Relaxed crystal structures

TbAgTe2 (P-421m), relaxed in r2SCAN+rVV10:
{"group": "P-42_1m", "cell": {"a": 7.126, "c": 4.635}, "sites": [["Ag", "2a", 0, 0, 0], ["Tb", "2c", 0, 0.5, 0.1959], ["Te", "4e", 0.2032, 0.7032, 0.7102]]}

Na2AgSb (F-43m), relaxed in r2SCAN+rVV10:
{"group": "F-43m", "cell": {"a": 7.029}, "sites": [["Sb", "4a", 0, 0, 0], ["Na", "4b", 0.5, 0.5, 0.5], ["Ag", "4c", 0.25, 0.25, 0.25], ["Na", "4d", 0.75, 0.75, 0.75]]}

Na2AgSb (F-43m), relaxed in r2SCAN:
{"group": "F-43m", "cell": {"a": 7.073}, "sites": [["Sb", "4a", 0, 0, 0], ["Na", "4b", 0.5, 0.5, 0.5], ["Ag", "4c", 0.25, 0.25, 0.25], ["Na", "4d", 0.75, 0.75, 0.75]]}

Li2AgAs (F-43m), relaxed in r2SCAN+rVV10:
{"group": "F-43m", "cell": {"a": 6.259}, "sites": [["As", "4a", 0, 0, 0], ["Li", "4b", 0.5, 0.5, 0.5], ["Ag", "4c", 0.25, 0.25, 0.25], ["Li", "4d", 0.75, 0.75, 0.75]]}

Na2AgSb (P63/mmc), relaxed in r2SCAN+rVV10:
{"group": "P6_3/mmc", "cell": {"a": 4.888, "c": 9.562}, "sites": [["Ag", "2b", 0, 0, 0.25], ["Sb", "2c", "1/3", "2/3", 0.25], ["Na", "4f", "1/3", "2/3", 0.5862]]}

Li2AgAs (P63/mmc), relaxed in r2SCAN+rVV10:
{"group": "P6_3/mmc", "cell": {"a": 4.46, "c": 7.784}, "sites": [["Ag", "2b", 0, 0, 0.25], ["As", "2c", "1/3", "2/3", 0.25], ["Li", "4f", "1/3", "2/3", 0.5826]]}

Li2AgAs (P63mc), relaxed in r2SCAN:
{"group": "P6_3mc", "cell": {"a": 4.416, "c": 7.878}, "sites": [["Li", "2a", 0, 0, 0], ["Li", "2b", "1/3", "2/3", 0.1895], ["Ag", "2b", "1/3", "2/3", 0.8527], ["As", "2b", "1/3", "2/3", 0.5198]]}
